Relaxed structures: Fm-3m CdF2(111) on Pa-3 MgSe2(110)

10 cells of CdF2(111) on 2 of MgSe2(110), with [1-21] along [001]; the film is strained by −2.2% and −4.2% in the plane and +4.7% along its normal. The learned potential PET-MAD placed the film on the substrate, for up to three pairs of terminations. DFT then relaxed up to 6 Å on each side of the interface, with the rest of the substrate held and the rest of the film rigid, and the same atoms of each slab alone.

The interface (60 Cd, 120 F, 32 Mg and 64 Se atoms), relaxed in r2SCAN+rVV10:
276
Lattice="6.4411 0 0 0 18.2182 0 0 0 50.4" pbc="T T F"
Se 5.458 2.262 6.639
Se 5.458 11.371 6.639
Se 5.722 5.902 7.577
Se 0.795 7.771 7.641
Se 5.722 15.011 7.577
Se 0.795 16.88 7.641
Mg 3.246 2.304 7.983
Mg 3.246 11.413 7.983
Mg 3.304 6.923 8.06
Mg 3.304 16.032 8.06
Se 0.571 2.331 8.463
Se 0.571 11.44 8.463
Se 3.967 0.098 9.05
Se 3.967 9.207 9.05
Mg 6.397 4.597 9.847
Mg 6.397 13.706 9.847
Mg 0.112 9.101 9.893
Mg 0.112 18.209 9.893
Se 2.466 5.49 10.016
Se 2.466 14.599 10.016
Se 3.917 3.616 10.09
Se 3.917 12.725 10.09
Se 2.553 -0.001 10.989
Se 2.553 9.108 10.989
Se 5.768 6.844 11.254
Se 5.768 15.953 11.254
Se 5.755 1.307 12.247
Mg 3.22 2.277 12.247
Se 0.686 3.248 12.247
Mg 3.22 6.832 12.247
Se 5.755 10.416 12.247
Mg 3.22 11.386 12.247
Se 0.686 12.357 12.247
Mg 3.22 15.941 12.247
Se 0.686 6.832 13.217
Se 0.686 15.941 13.217
Se 3.907 4.554 13.554
Se 3.907 13.664 13.554
Mg 0 0 14.524
Se 2.534 0.97 14.524
Mg 0 4.554 14.524
Se 3.907 8.139 14.524
Mg 0 9.109 14.524
Se 2.534 10.079 14.524
Mg 0 13.664 14.524
Se 3.907 17.248 14.524
Se 2.534 4.554 15.495
Se 2.534 13.664 15.495
Se 5.755 2.277 15.831
Se 5.755 11.386 15.831
Mg 3.22 2.277 16.802
Se 5.755 5.862 16.802
Mg 3.22 6.832 16.802
Se 0.686 7.802 16.802
Mg 3.22 11.386 16.802
Se 5.755 14.97 16.802
Mg 3.22 15.941 16.802
Se 0.686 16.911 16.802
Se 0.686 2.277 17.772
Se 0.686 11.386 17.772
Se 3.907 0 18.108
Se 3.907 9.109 18.108
Mg 6.403 -0.002 19.11
Se 3.897 3.56 19.095
Mg 6.437 4.526 19.109
Se 2.533 5.5 19.059
Mg 0.008 9.11 19.07
Se 3.904 12.7 19.071
Mg 6.439 13.656 19.096
Se 2.517 14.629 19.062
Se 2.491 0.012 20.03
Se 2.546 9.083 20.053
Se 5.771 6.825 20.297
Se 5.704 15.895 20.413
Mg 3.272 6.783 21.329
Mg 3.237 11.372 21.303
Mg 3.113 15.963 21.331
Se 5.731 1.231 21.412
Mg 3.166 2.281 21.353
Se 5.783 10.406 21.366
Se 0.678 12.364 21.397
Se 0.576 3.241 21.471
Se 0.752 6.648 22.173
Se 0.615 15.917 22.367
Se 3.785 13.679 22.64
Se 3.822 4.468 22.764
Mg 0.223 8.856 23.357
Se 3.97 17.142 23.534
Se 4.05 8.108 23.639
Se 2.696 10.068 23.587
Se 2.689 0.961 23.711
Mg 6.184 13.691 23.68
Mg 0.052 0.035 23.884
Mg 6.076 3.902 24.026
F 0.052 1.984 24.47
Se 2.357 13.365 24.508
Se 2.274 4.798 24.552
F 5.964 12.044 24.631
F 5.872 5.684 24.755
F 0.783 8.148 25.003
F 1.145 16.951 25.118
F 5.585 14.55 25.455
F 5.454 0.024 25.78
F 5.242 3.585 25.904
Cd 3.174 7.118 26.024
Cd 3.273 11.016 26.019
Cd 3.035 18.158 26.115
Cd 3.137 14.636 26.557
Cd 3.083 3.553 26.68
Cd 6.202 12.636 26.723
Cd 6.26 16.353 26.701
Cd 6.216 1.809 26.785
F 5.245 10.544 26.819
Cd 6.11 5.617 26.862
Cd 0.435 9.075 26.895
F 2.683 9.073 26.937
F 5.151 7.653 27.013
F 1.37 11.284 27.234
F 4.033 16.467 27.245
F 1.171 0.099 27.433
F 3.946 1.633 27.354
F 4.08 12.815 27.403
F 0.989 14.534 27.411
F 0.944 3.607 27.458
F 3.948 5.416 27.523
F 1.349 6.869 27.463
F 6.251 16.384 28.947
F 6.222 1.761 29.036
F 6.32 12.697 29.027
F 3.128 14.617 28.985
F 3.086 3.523 29.055
F 6.268 5.409 29.111
F 6.416 9.118 29.072
F 3.171 10.856 29.135
F 3.168 7.322 29.244
F 3.126 18.129 29.186
Cd 4.177 12.695 29.841
Cd 0.959 14.534 29.839
Cd 4.127 1.748 29.937
Cd 0.93 3.597 29.892
Cd 4.143 5.451 29.895
Cd 1.032 7.24 29.883
Cd 4.234 9.084 29.912
Cd 1.048 10.917 29.908
Cd 0.974 18.175 29.857
Cd 4.158 16.358 29.955
F 1.972 1.78 30.732
F 5.234 3.584 30.722
F 2.025 5.376 30.727
F 5.349 7.267 30.738
F 5.327 10.913 30.73
F 2.059 12.776 30.699
F 5.272 14.53 30.682
F 1.967 16.323 30.721
F 5.313 18.158 30.742
F 2.029 9.093 30.783
F 4.167 1.78 32.295
F 0.946 3.602 32.295
F 4.167 5.424 32.295
F 0.946 7.246 32.295
F 4.167 9.068 32.295
F 0.946 10.889 32.295
F 4.167 12.711 32.295
F 0.946 14.533 32.295
F 4.167 16.355 32.295
F 0.946 18.177 32.295
Cd 2.027 1.78 33.131
Cd 5.248 3.602 33.131
Cd 2.027 5.424 33.131
Cd 5.248 7.246 33.131
Cd 2.027 9.068 33.131
Cd 5.248 10.889 33.131
Cd 2.027 12.711 33.131
Cd 5.248 14.533 33.131
Cd 2.027 16.355 33.131
Cd 5.248 18.177 33.131
F 6.329 1.78 33.966
F 3.108 3.602 33.966
F 6.329 5.423 33.966
F 3.108 7.245 33.966
F 6.329 9.067 33.966
F 3.108 10.889 33.966
F 6.329 12.711 33.966
F 3.108 14.533 33.966
F 6.329 16.354 33.966
F 3.108 18.176 33.966
F 2.019 1.78 35.546
F 5.24 3.602 35.546
F 2.019 5.424 35.546
F 5.24 7.246 35.546
F 2.019 9.068 35.546
F 5.24 10.889 35.546
F 2.019 12.711 35.546
F 5.24 14.533 35.546
F 2.019 16.355 35.546
F 5.24 18.177 35.546
Cd 6.321 1.78 36.382
Cd 3.101 3.602 36.382
Cd 6.321 5.424 36.382
Cd 3.101 7.246 36.382
Cd 6.321 9.068 36.382
Cd 3.101 10.889 36.382
Cd 6.321 12.711 36.382
Cd 3.101 14.533 36.382
Cd 6.321 16.355 36.382
Cd 3.101 18.177 36.382
F 4.182 1.78 37.218
F 0.961 3.602 37.218
F 4.182 5.423 37.218
F 0.961 7.245 37.218
F 4.182 9.067 37.218
F 0.961 10.889 37.218
F 4.182 12.711 37.218
F 0.961 14.533 37.218
F 4.182 16.354 37.218
F 0.961 18.176 37.218
F 6.3 1.781 38.779
F 3.079 3.603 38.779
F 6.3 5.424 38.779
F 3.079 7.246 38.779
F 6.3 9.068 38.779
F 3.079 10.89 38.779
F 6.3 12.712 38.779
F 3.079 14.533 38.779
F 6.3 16.355 38.779
F 3.079 18.177 38.779
Cd 4.156 1.78 39.619
Cd 0.936 3.602 39.619
Cd 4.156 5.424 39.619
Cd 0.936 7.245 39.619
Cd 4.156 9.067 39.619
Cd 0.936 10.889 39.619
Cd 4.156 12.711 39.619
Cd 0.936 14.533 39.619
Cd 4.156 16.355 39.619
Cd 0.936 18.176 39.619
F 2.015 1.78 40.44
F 5.236 3.602 40.44
F 2.015 5.423 40.44
F 5.236 7.245 40.44
F 2.015 9.067 40.44
F 5.236 10.889 40.44
F 2.015 12.71 40.44
F 5.236 14.532 40.44
F 2.015 16.354 40.44
F 5.236 18.176 40.44
F 4.135 1.78 42.001
F 0.914 3.602 42.001
F 4.135 5.423 42.001
F 0.914 7.245 42.001
F 4.135 9.067 42.001
F 0.914 10.889 42.001
F 4.135 12.711 42.001
F 0.914 14.533 42.001
F 4.135 16.354 42.001
F 0.914 18.176 42.001
Cd 1.99 1.781 42.858
Cd 5.21 3.603 42.858
Cd 1.99 5.425 42.858
Cd 5.21 7.247 42.858
Cd 1.99 9.068 42.858
Cd 5.21 10.89 42.858
Cd 1.99 12.712 42.858
Cd 5.21 14.534 42.858
Cd 1.99 16.356 42.858
Cd 5.21 18.177 42.858
F 6.283 1.782 43.713
F 3.062 3.603 43.713
F 6.283 5.425 43.713
F 3.062 7.247 43.713
F 6.283 9.069 43.713
F 3.062 10.891 43.713
F 6.283 12.713 43.713
F 3.062 14.534 43.713
F 6.283 16.356 43.713
F 3.062 18.178 43.713

The strained slab of Fm-3m CdF2(111) alone (60 Cd and 120 F atoms), relaxed in r2SCAN+rVV10:
180
Lattice="6.4411 0 0 0 18.2182 0 0 0 32" pbc="T T F"
F 2.038 1.767 7.048
F 5.26 3.588 7.047
F 2.039 5.41 7.045
F 5.259 7.231 7.048
F 2.039 9.052 7.049
F 5.258 10.876 7.049
F 2.039 12.698 7.047
F 5.26 14.519 7.047
F 2.039 16.341 7.046
F 5.258 18.164 7.047
Cd 6.329 1.766 7.905
Cd 3.11 3.588 7.904
Cd 6.331 5.41 7.904
Cd 3.109 7.231 7.905
Cd 6.329 9.053 7.904
Cd 3.108 10.875 7.905
Cd 6.33 12.697 7.904
Cd 3.11 14.519 7.904
Cd 6.33 16.342 7.904
Cd 3.109 18.162 7.905
F 4.187 1.766 8.739
F 0.968 3.587 8.739
F 4.188 5.409 8.739
F 0.967 7.232 8.739
F 4.186 9.054 8.739
F 0.966 10.875 8.739
F 4.187 12.697 8.738
F 0.968 14.52 8.738
F 4.188 16.34 8.739
F 0.967 18.163 8.74
F 6.309 1.764 10.304
F 3.088 3.587 10.303
F 6.308 5.409 10.304
F 3.087 7.231 10.304
F 6.308 9.053 10.304
F 3.087 10.874 10.304
F 6.309 12.695 10.304
F 3.088 14.518 10.303
F 6.308 16.34 10.303
F 3.088 18.162 10.305
Cd 4.166 1.765 11.141
Cd 0.945 3.587 11.141
Cd 4.165 5.409 11.141
Cd 0.945 7.231 11.141
Cd 4.166 9.052 11.142
Cd 0.945 10.873 11.142
Cd 4.166 12.696 11.141
Cd 0.946 14.518 11.141
Cd 4.166 16.339 11.141
Cd 0.946 18.161 11.142
F 2.023 1.765 11.976
F 5.244 3.587 11.976
F 2.023 5.408 11.976
F 5.244 7.23 11.976
F 2.023 9.052 11.975
F 5.245 10.874 11.976
F 2.024 12.695 11.976
F 5.245 14.517 11.976
F 2.024 16.339 11.976
F 5.244 18.161 11.977
F 4.143 1.765 13.54
F 0.922 3.587 13.54
F 4.143 5.408 13.54
F 0.922 7.23 13.54
F 4.143 9.052 13.54
F 0.922 10.874 13.54
F 4.143 12.696 13.54
F 0.922 14.518 13.54
F 4.143 16.339 13.54
F 0.922 18.161 13.54
Cd 2.003 1.765 14.377
Cd 5.224 3.587 14.377
Cd 2.003 5.408 14.377
Cd 5.224 7.23 14.377
Cd 2.003 9.052 14.377
Cd 5.224 10.874 14.377
Cd 2.003 12.696 14.377
Cd 5.224 14.518 14.377
Cd 2.003 16.339 14.377
Cd 5.224 18.161 14.377
F 6.305 1.764 15.212
F 3.084 3.586 15.212
F 6.305 5.408 15.212
F 3.084 7.23 15.212
F 6.305 9.052 15.212
F 3.084 10.873 15.212
F 6.305 12.695 15.212
F 3.084 14.517 15.212
F 6.305 16.339 15.212
F 3.084 18.161 15.212
F 1.995 1.765 16.792
F 5.216 3.587 16.792
F 1.995 5.408 16.792
F 5.216 7.23 16.792
F 1.995 9.052 16.792
F 5.216 10.874 16.792
F 1.995 12.696 16.792
F 5.216 14.518 16.792
F 1.995 16.339 16.792
F 5.216 18.161 16.792
Cd 6.297 1.765 17.628
Cd 3.077 3.587 17.628
Cd 6.297 5.408 17.628
Cd 3.077 7.23 17.628
Cd 6.297 9.052 17.628
Cd 3.077 10.874 17.628
Cd 6.297 12.696 17.628
Cd 3.077 14.518 17.628
Cd 6.297 16.339 17.628
Cd 3.077 18.161 17.628
F 4.158 1.764 18.463
F 0.937 3.586 18.463
F 4.158 5.408 18.463
F 0.937 7.23 18.463
F 4.158 9.052 18.463
F 0.937 10.873 18.463
F 4.158 12.695 18.463
F 0.937 14.517 18.463
F 4.158 16.339 18.463
F 0.937 18.161 18.463
F 6.276 1.765 20.025
F 3.055 3.587 20.025
F 6.276 5.409 20.025
F 3.055 7.231 20.025
F 6.276 9.053 20.025
F 3.055 10.874 20.025
F 6.276 12.696 20.025
F 3.055 14.518 20.025
F 6.276 16.34 20.025
F 3.055 18.162 20.025
Cd 4.132 1.765 20.864
Cd 0.912 3.586 20.864
Cd 4.132 5.408 20.864
Cd 0.912 7.23 20.864
Cd 4.132 9.052 20.864
Cd 0.912 10.874 20.864
Cd 4.132 12.695 20.864
Cd 0.912 14.517 20.864
Cd 4.132 16.339 20.864
Cd 0.912 18.161 20.864
F 1.991 1.764 21.686
F 5.212 3.586 21.686
F 1.991 5.408 21.686
F 5.212 7.23 21.686
F 1.991 9.051 21.686
F 5.212 10.873 21.686
F 1.991 12.695 21.686
F 5.212 14.517 21.686
F 1.991 16.339 21.686
F 5.212 18.16 21.686
F 4.111 1.764 23.247
F 0.89 3.586 23.247
F 4.111 5.408 23.247
F 0.89 7.23 23.247
F 4.111 9.052 23.247
F 0.89 10.873 23.247
F 4.111 12.695 23.247
F 0.89 14.517 23.247
F 4.111 16.339 23.247
F 0.89 18.161 23.247
Cd 1.966 1.766 24.104
Cd 5.186 3.587 24.104
Cd 1.966 5.409 24.104
Cd 5.186 7.231 24.104
Cd 1.966 9.053 24.104
Cd 5.186 10.875 24.104
Cd 1.966 12.697 24.104
Cd 5.186 14.518 24.104
Cd 1.966 16.34 24.104
Cd 5.186 18.162 24.104
F 6.259 1.766 24.959
F 3.038 3.588 24.959
F 6.259 5.41 24.959
F 3.038 7.232 24.959
F 6.259 9.053 24.959
F 3.038 10.875 24.959
F 6.259 12.697 24.959
F 3.038 14.519 24.959
F 6.259 16.341 24.959
F 3.038 18.163 24.959
